Relaxed structures from a DFT study of CF3COOH adsorbed on bare Si(100), with buckled dimers (p(2×2))

They can include metastable forms and reference structures, such as a clean host or a free molecule. Learned potentials proposed many of the starting structures, and made any amorphous part.

A slab (C2F3H17O2Si56), relaxed in r2SCAN+rVV10 with the first 32 atoms held:
80
Lattice="10.8715 0 0 0 10.8715 0 0 0 30" pbc="T T F"
H 0.814 0.797 5.007
H 6.227 0.815 5
H 1.92 1.904 5.007
H 7.338 1.927 5
H 3.515 3.532 5.007
H 8.969 3.509 5
H 4.622 4.638 5.007
H 10.08 4.62 5
H 6.25 6.233 5.007
H 0.791 6.251 5
H 7.356 7.339 5.007
H 1.903 7.362 5
H 3.533 8.945 5
H 8.951 8.968 5.007
H 4.644 10.056 5
H 10.057 10.074 5.007
Si 0 0 5.929
Si 5.436 0 5.929
Si 2.718 2.718 5.929
Si 8.154 2.718 5.929
Si 0 5.436 5.929
Si 5.436 5.436 5.929
Si 2.718 8.154 5.929
Si 8.154 8.154 5.929
Si 4.077 1.359 7.287
Si 9.513 1.359 7.287
Si 1.359 4.077 7.287
Si 6.795 4.077 7.287
Si 4.077 6.795 7.287
Si 9.513 6.795 7.287
Si 1.359 9.513 7.287
Si 6.795 9.513 7.287
Si 8.145 0.007 8.647
Si 5.472 2.681 8.646
Si 10.84 2.759 8.638
Si 8.163 5.427 8.641
Si 0.047 8.106 8.645
Si 5.394 8.191 8.638
Si 2.729 10.863 8.641
Si 2.702 5.45 8.651
Si 1.351 1.384 9.913
Si 4.09 4.062 9.916
Si 6.77 6.809 9.907
Si 9.535 9.484 9.907
Si 6.809 1.341 10.092
Si 9.51 4.104 10.074
Si 1.375 6.779 10.114
Si 4.051 9.522 10.079
Si 0.002 0 11.228
Si 5.407 5.466 11.235
Si 8.147 8.15 11.237
Si 2.695 2.745 11.25
Si 8.193 2.708 11.463
Si 10.858 5.432 11.515
Si 2.723 8.167 11.512
Si 5.442 10.839 11.48
Si 4.016 1.395 12.728
Si 6.767 4.14 12.689
Si 9.662 1.356 12.754
Si 1.351 3.946 12.778
Si 4.201 6.795 12.772
Si 9.512 6.95 12.779
Si 6.784 9.357 12.767
Si 1.199 9.509 12.768
Si 1.934 0.711 13.521
Si 7.439 6.204 13.53
Si 8.84 10.175 13.489
Si 4.9 3.282 13.773
Si 3.228 4.918 13.81
Si 0.396 2.307 14.23
Si 5.835 7.743 14.238
Si 10.417 8.609 14.221
O 3.452 4.7 15.497
C 4.597 3.87 15.643
O 5.711 4.604 16.047
F 3.191 2.089 16.344
C 4.281 2.798 16.683
F 5.306 1.939 16.798
H 5.435 5.194 16.765
F 4.06 3.335 17.894

A slab (C2F3H17O2Si56), relaxed in r2SCAN+rVV10 with the first 32 atoms held:
80
Lattice="10.8715 0 0 0 10.8715 0 0 0 30" pbc="T T F"
H 0.814 0.797 5.007
H 6.227 0.815 5
H 1.92 1.904 5.007
H 7.338 1.927 5
H 3.515 3.532 5.007
H 8.969 3.509 5
H 4.622 4.638 5.007
H 10.08 4.62 5
H 6.25 6.233 5.007
H 0.791 6.251 5
H 7.356 7.339 5.007
H 1.903 7.362 5
H 3.533 8.945 5
H 8.951 8.968 5.007
H 4.644 10.056 5
H 10.057 10.074 5.007
Si 0 0 5.929
Si 5.436 0 5.929
Si 2.718 2.718 5.929
Si 8.154 2.718 5.929
Si 0 5.436 5.929
Si 5.436 5.436 5.929
Si 2.718 8.154 5.929
Si 8.154 8.154 5.929
Si 4.077 1.359 7.287
Si 9.513 1.359 7.287
Si 1.359 4.077 7.287
Si 6.795 4.077 7.287
Si 4.077 6.795 7.287
Si 9.513 6.795 7.287
Si 1.359 9.513 7.287
Si 6.795 9.513 7.287
Si 8.144 0.01 8.643
Si 5.475 2.688 8.642
Si 10.82 2.768 8.639
Si 2.71 5.447 8.642
Si 0.035 8.114 8.641
Si 5.403 8.186 8.646
Si 2.729 10.86 8.643
Si 8.168 5.421 8.651
Si 1.333 1.385 9.887
Si 4.105 4.076 9.919
Si 6.784 6.808 9.922
Si 9.523 9.489 9.916
Si 6.82 1.354 10.078
Si 9.494 4.093 10.114
Si 1.368 6.768 10.081
Si 4.063 9.52 10.087
Si 0.003 0.008 11.221
Si 2.711 2.72 11.212
Si 5.469 5.417 11.263
Si 8.184 8.121 11.253
Si 5.434 0.019 11.462
Si 8.153 2.702 11.519
Si 0.015 5.435 11.514
Si 2.695 8.154 11.477
Si 4.059 1.487 12.721
Si 4.127 6.743 12.746
Si 1.206 9.508 12.744
Si 6.852 9.466 12.721
Si 9.68 1.362 12.771
Si 1.355 3.907 12.765
Si 6.657 4.057 12.787
Si 9.52 6.914 12.78
Si 2.01 0.686 13.479
Si 3.429 4.65 13.502
Si 8.938 10.156 13.502
Si 7.688 5.891 13.84
Si 6.052 7.553 13.817
Si 0.453 2.266 14.234
Si 4.998 3.085 14.191
Si 10.472 8.565 14.216
O 6.228 7.445 15.502
C 7.313 6.528 15.705
O 8.452 7.186 16.155
F 5.639 5.044 16.523
C 6.86 5.53 16.771
F 7.712 4.5 16.856
H 8.239 7.635 16.987
F 6.817 6.122 17.985

A slab (C2F3H17O2Si56), relaxed in r2SCAN+rVV10 with the first 32 atoms held:
80
Lattice="10.8715 0 0 0 10.8715 0 0 0 30" pbc="T T F"
H 0.814 0.797 5.007
H 6.227 0.815 5
H 1.92 1.904 5.007
H 7.338 1.927 5
H 3.515 3.532 5.007
H 8.969 3.509 5
H 4.622 4.638 5.007
H 10.08 4.62 5
H 6.25 6.233 5.007
H 0.791 6.251 5
H 7.356 7.339 5.007
H 1.903 7.362 5
H 3.533 8.945 5
H 8.951 8.968 5.007
H 4.644 10.056 5
H 10.057 10.074 5.007
Si 0 0 5.929
Si 5.436 0 5.929
Si 2.718 2.718 5.929
Si 8.154 2.718 5.929
Si 0 5.436 5.929
Si 5.436 5.436 5.929
Si 2.718 8.154 5.929
Si 8.154 8.154 5.929
Si 4.077 1.359 7.287
Si 9.513 1.359 7.287
Si 1.359 4.077 7.287
Si 6.795 4.077 7.287
Si 4.077 6.795 7.287
Si 9.513 6.795 7.287
Si 1.359 9.513 7.287
Si 6.795 9.513 7.287
Si 8.144 0.011 8.646
Si 5.477 2.683 8.645
Si 10.826 2.763 8.641
Si 2.709 5.446 8.646
Si 8.172 5.417 8.641
Si 0.04 8.111 8.645
Si 5.392 8.197 8.637
Si 2.725 10.863 8.646
Si 1.333 1.383 9.904
Si 4.098 4.065 9.918
Si 6.777 6.809 9.885
Si 9.528 9.491 9.914
Si 6.82 1.349 10.091
Si 9.499 4.093 10.106
Si 1.375 6.771 10.094
Si 4.058 9.527 10.093
Si 0.001 0 11.238
Si 2.715 2.717 11.234
Si 5.466 5.429 11.225
Si 8.165 8.12 11.215
Si 5.432 0.011 11.482
Si 8.154 2.717 11.515
Si 0.009 5.433 11.513
Si 2.709 8.154 11.498
Si 4.18 6.745 12.732
Si 9.485 6.919 12.744
Si 6.844 9.415 12.705
Si 9.672 1.371 12.776
Si 4.076 1.499 12.754
Si 1.361 3.92 12.778
Si 6.664 4.107 12.754
Si 1.211 9.508 12.768
Si 2.02 0.695 13.5
Si 3.437 4.674 13.516
Si 8.909 10.165 13.489
Si 7.683 5.917 13.873
Si 5.987 7.621 13.971
Si 0.453 2.27 14.233
Si 5.03 3.129 14.198
Si 10.432 8.562 14.195
H 5.615 8.042 15.348
O 8.233 5.474 15.445
C 7.382 5.27 16.439
O 6.19 5.413 16.401
F 8.719 3.607 17.45
C 8.133 4.788 17.699
F 9.086 5.663 18.044
F 7.299 4.641 18.72

A slab (C2F3H17O2Si56), relaxed in r2SCAN+rVV10 with the first 32 atoms held:
80
Lattice="10.8715 0 0 0 10.8715 0 0 0 30" pbc="T T F"
H 0.814 0.797 5.007
H 6.227 0.815 5
H 1.92 1.904 5.007
H 7.338 1.927 5
H 3.515 3.532 5.007
H 8.969 3.509 5
H 4.622 4.638 5.007
H 10.08 4.62 5
H 6.25 6.233 5.007
H 0.791 6.251 5
H 7.356 7.339 5.007
H 1.903 7.362 5
H 3.533 8.945 5
H 8.951 8.968 5.007
H 4.644 10.056 5
H 10.057 10.074 5.007
Si 0 0 5.929
Si 5.436 0 5.929
Si 2.718 2.718 5.929
Si 8.154 2.718 5.929
Si 0 5.436 5.929
Si 5.436 5.436 5.929
Si 2.718 8.154 5.929
Si 8.154 8.154 5.929
Si 4.077 1.359 7.287
Si 9.513 1.359 7.287
Si 1.359 4.077 7.287
Si 6.795 4.077 7.287
Si 4.077 6.795 7.287
Si 9.513 6.795 7.287
Si 1.359 9.513 7.287
Si 6.795 9.513 7.287
Si 8.147 0.009 8.646
Si 5.48 2.675 8.637
Si 10.832 2.76 8.645
Si 8.163 5.426 8.646
Si 2.7 5.455 8.641
Si 0.047 8.109 8.641
Si 5.395 8.189 8.645
Si 2.728 10.861 8.646
Si 1.344 1.381 9.914
Si 4.095 4.063 9.885
Si 6.774 6.807 9.918
Si 9.539 9.489 9.904
Si 6.815 1.345 10.093
Si 9.498 4.101 10.094
Si 1.373 6.779 10.106
Si 4.052 9.522 10.091
Si 0 0 11.238
Si 2.707 2.752 11.215
Si 5.406 5.443 11.226
Si 8.157 8.155 11.234
Si 8.164 2.718 11.498
Si 10.863 5.439 11.514
Si 2.719 8.154 11.515
Si 5.44 10.861 11.481
Si 4.029 1.457 12.704
Si 1.388 3.954 12.745
Si 6.693 4.127 12.732
Si 9.661 1.364 12.769
Si 4.208 6.765 12.755
Si 9.512 6.952 12.778
Si 6.797 9.373 12.754
Si 1.2 9.501 12.776
Si 1.964 0.707 13.488
Si 7.435 6.198 13.516
Si 8.852 10.178 13.5
Si 3.191 4.954 13.874
Si 4.887 3.249 13.97
Si 0.441 2.309 14.196
Si 5.843 7.744 14.198
Si 10.419 8.602 14.233
H 5.258 2.828 15.347
O 2.648 5.393 15.45
O 4.697 5.454 16.393
C 3.505 5.593 16.439
F 2.154 7.233 17.472
C 2.76 6.06 17.709
F 1.825 5.169 18.06
F 3.603 6.215 18.721

A slab (C2F3H17O2Si56), relaxed in r2SCAN+rVV10 with the first 32 atoms held:
80
Lattice="10.8715 0 0 0 10.8715 0 0 0 30" pbc="T T F"
H 0.814 0.797 5.007
H 6.227 0.815 5
H 1.92 1.904 5.007
H 7.338 1.927 5
H 3.515 3.532 5.007
H 8.969 3.509 5
H 4.622 4.638 5.007
H 10.08 4.62 5
H 6.25 6.233 5.007
H 0.791 6.251 5
H 7.356 7.339 5.007
H 1.903 7.362 5
H 3.533 8.945 5
H 8.951 8.968 5.007
H 4.644 10.056 5
H 10.057 10.074 5.007
Si 0 0 5.929
Si 5.436 0 5.929
Si 2.718 2.718 5.929
Si 8.154 2.718 5.929
Si 0 5.436 5.929
Si 5.436 5.436 5.929
Si 2.718 8.154 5.929
Si 8.154 8.154 5.929
Si 4.077 1.359 7.287
Si 9.513 1.359 7.287
Si 1.359 4.077 7.287
Si 6.795 4.077 7.287
Si 4.077 6.795 7.287
Si 9.513 6.795 7.287
Si 1.359 9.513 7.287
Si 6.795 9.513 7.287
Si 5.466 2.687 8.637
Si 10.821 2.758 8.62
Si 8.142 5.433 8.649
Si 2.694 5.49 8.648
Si 5.403 8.155 8.645
Si 2.745 10.829 8.64
Si 8.178 0 8.658
Si 0.043 8.135 8.654
Si 1.318 1.346 9.847
Si 4.094 4.104 9.882
Si 6.751 6.782 9.972
Si 9.578 9.51 9.98
Si 6.814 1.334 10.056
Si 9.497 4.11 10.06
Si 1.39 6.85 10.127
Si 4.051 9.446 10.089
Si 2.65 2.758 11.07
Si 5.383 5.416 11.337
Si 8.153 8.155 11.261
Si 0.108 10.869 11.322
Si 8.165 2.714 11.442
Si 10.833 5.506 11.444
Si 5.473 10.779 11.397
Si 2.731 8.171 11.651
Si 3.982 1.391 12.388
Si 1.368 4.031 12.582
Si 9.593 1.33 12.704
Si 6.771 4.079 12.781
Si 9.53 6.975 12.794
Si 6.783 9.349 12.792
Si 4.164 6.698 12.932
Si 1.36 9.678 12.985
Si 8.846 10.155 13.52
Si 7.475 6.171 13.563
Si 4.877 3.054 13.678
Si 3.22 4.671 13.845
Si 0.45 2.335 13.893
Si 2.336 0.891 13.963
Si 5.879 7.697 14.248
Si 10.452 8.651 14.215
H 0.086 2.764 15.27
O 3.111 1.515 15.362
C 3.854 2.711 15.382
O 3.019 3.877 15.372
F 5.505 1.659 16.691
C 4.664 2.708 16.671
F 5.411 3.827 16.742
F 3.904 2.652 17.765

A slab (C2F3H17O2Si56), relaxed in r2SCAN+rVV10 with the first 32 atoms held:
80
Lattice="10.8715 0 0 0 10.8715 0 0 0 30" pbc="T T F"
H 0.814 0.797 5.007
H 6.227 0.815 5
H 1.92 1.904 5.007
H 7.338 1.927 5
H 3.515 3.532 5.007
H 8.969 3.509 5
H 4.622 4.638 5.007
H 10.08 4.62 5
H 6.25 6.233 5.007
H 0.791 6.251 5
H 7.356 7.339 5.007
H 1.903 7.362 5
H 3.533 8.945 5
H 8.951 8.968 5.007
H 4.644 10.056 5
H 10.057 10.074 5.007
Si 0 0 5.929
Si 5.436 0 5.929
Si 2.718 2.718 5.929
Si 8.154 2.718 5.929
Si 0 5.436 5.929
Si 5.436 5.436 5.929
Si 2.718 8.154 5.929
Si 8.154 8.154 5.929
Si 4.077 1.359 7.287
Si 9.513 1.359 7.287
Si 1.359 4.077 7.287
Si 6.795 4.077 7.287
Si 4.077 6.795 7.287
Si 9.513 6.795 7.287
Si 1.359 9.513 7.287
Si 6.795 9.513 7.287
Si 8.143 0.012 8.648
Si 5.476 2.68 8.642
Si 10.828 2.763 8.645
Si 2.705 5.446 8.647
Si 8.178 5.414 8.638
Si 0.034 8.113 8.643
Si 5.394 8.196 8.637
Si 2.724 10.869 8.648
Si 1.338 1.392 9.916
Si 4.097 4.061 9.912
Si 6.788 6.809 9.877
Si 9.527 9.494 9.917
Si 6.819 1.352 10.093
Si 9.499 4.09 10.11
Si 1.36 6.769 10.092
Si 4.059 9.532 10.089
Si 0.003 0 11.241
Si 5.487 5.413 11.2
Si 8.173 8.112 11.22
Si 2.724 2.724 11.255
Si 5.427 0.018 11.485
Si 8.15 2.72 11.52
Si 10.87 5.436 11.527
Si 2.699 8.159 11.475
Si 4.159 6.714 12.661
Si 6.849 9.422 12.699
Si 9.666 1.363 12.775
Si 4.09 1.509 12.779
Si 1.35 3.923 12.797
Si 6.668 4.116 12.761
Si 9.464 6.91 12.769
Si 1.219 9.511 12.767
Si 2.036 0.693 13.511
Si 3.43 4.672 13.527
Si 8.916 10.156 13.499
Si 7.683 5.892 13.945
Si 5.979 7.584 13.874
Si 0.451 2.255 14.23
Si 5.045 3.142 14.223
Si 10.444 8.557 14.195
H 7.992 5.58 15.371
O 5.455 8.189 15.402
O 4.204 6.415 16.028
C 4.582 7.548 16.16
F 3.293 9.453 16.659
C 4.027 8.49 17.251
F 5.014 9.079 17.932
F 3.251 7.832 18.1
